Relaxed structures: P42/mnm MnF2(100) on F-43m InSb(110)

2 cells of MnF2(100) on 1 of InSb(110), with [010] along [1-10]; the film is strained by −0.8% and −4.5% in the plane and +2.9% along its normal. The learned potential PET-MAD placed the film on the substrate, for up to three pairs of terminations. DFT then relaxed up to 6 Å on each side of the interface, with the rest of the substrate held and the rest of the film rigid, and the same atoms of each slab alone.

The interface (32 F, 10 In, 16 Mn and 10 Sb atoms), relaxed in r2SCAN+rVV10:
68
Lattice="4.6157 0 0 0 6.5275 0 0 0 56" pbc="T T F"
Sb 0 5.098 6.963
In 2.305 3.734 7.78
In 0.006 6.472 9.464
Sb 2.314 1.583 9.558
In 2.308 3.264 11.833
Sb 0 4.896 11.833
In 0 0 14.14
Sb 2.308 1.632 14.14
In 2.308 3.264 16.448
Sb 0 4.896 16.448
In 0 0 18.756
Sb 2.308 1.632 18.756
In 2.308 3.264 21.064
Sb 0 4.896 21.064
In 0 0 23.372
Sb 2.308 1.632 23.372
Sb 4.591 4.845 25.622
In 2.276 3.252 25.683
In 0.085 0.362 27.496
Sb 2.402 1.826 28.081
F 0.154 6.245 29.699
F 0.035 3.19 29.948
Mn 1.022 1.517 30.6
Mn 1.054 4.713 30.737
F 2.051 6.388 31.506
F 2.045 3.105 31.631
F 4.364 1.445 32.238
F 4.367 4.78 32.32
Mn 3.408 3.104 33.174
Mn 3.337 6.387 33.185
F 2.422 1.491 34.131
F 2.41 4.739 34.12
F 0.106 6.384 34.748
F 0.116 3.113 34.752
Mn 1.062 1.485 35.708
Mn 1.062 4.748 35.708
F 1.967 3.116 36.684
F 1.967 6.38 36.684
F 4.275 1.485 37.22
F 4.275 4.748 37.22
Mn 3.37 3.116 38.196
Mn 3.37 6.38 38.196
F 2.465 1.485 39.172
F 2.465 4.748 39.172
F 0.157 3.116 39.709
F 0.157 6.38 39.709
Mn 1.062 1.485 40.685
Mn 1.062 4.748 40.685
F 1.967 3.116 41.661
F 1.967 6.38 41.661
F 4.275 1.485 42.198
F 4.275 4.748 42.198
Mn 3.37 3.116 43.173
Mn 3.37 6.38 43.173
F 2.465 1.485 44.149
F 2.465 4.748 44.149
F 0.157 3.116 44.686
F 0.157 6.38 44.686
Mn 1.062 1.485 45.662
Mn 1.062 4.748 45.662
F 1.967 3.116 46.638
F 1.967 6.38 46.638
F 4.275 1.485 47.175
F 4.275 4.748 47.175
Mn 3.37 3.116 48.151
Mn 3.37 6.38 48.151
F 2.465 1.485 49.127
F 2.465 4.748 49.127

The strained slab of P42/mnm MnF2(100) alone (32 F and 16 Mn atoms), relaxed in r2SCAN+rVV10:
48
Lattice="4.6157 0 0 0 6.5275 0 0 0 33.6" pbc="T T F"
F 0.274 3.115 7.093
F 0.275 6.379 7.093
Mn 0.993 1.483 8.017
Mn 0.993 4.747 8.017
F 2.027 3.115 8.959
F 2.026 6.378 8.959
F 4.313 1.483 9.611
F 4.313 4.747 9.611
Mn 3.356 3.115 10.551
Mn 3.356 6.378 10.551
F 2.443 1.483 11.525
F 2.443 4.747 11.525
F 0.136 3.115 12.091
F 0.135 6.378 12.091
Mn 1.066 1.483 13.067
Mn 1.066 4.747 13.067
F 1.971 3.115 14.043
F 1.971 6.378 14.043
F 4.279 1.483 14.58
F 4.279 4.747 14.58
Mn 3.374 3.115 15.556
Mn 3.374 6.378 15.556
F 2.469 1.483 16.532
F 2.469 4.747 16.532
F 0.161 3.115 17.068
F 0.161 6.378 17.068
Mn 1.066 1.483 18.044
Mn 1.066 4.747 18.044
F 1.971 3.115 19.02
F 1.971 6.378 19.02
F 4.279 1.483 19.557
F 4.279 4.747 19.557
Mn 3.374 3.115 20.533
Mn 3.374 6.378 20.533
F 2.469 1.483 21.509
F 2.469 4.747 21.509
F 0.161 3.115 22.046
F 0.161 6.378 22.046
Mn 1.066 1.483 23.021
Mn 1.066 4.747 23.021
F 1.971 3.115 23.997
F 1.971 6.378 23.997
F 4.279 1.483 24.534
F 4.279 4.747 24.534
Mn 3.374 3.115 25.51
Mn 3.374 6.378 25.51
F 2.469 1.483 26.486
F 2.469 4.747 26.486
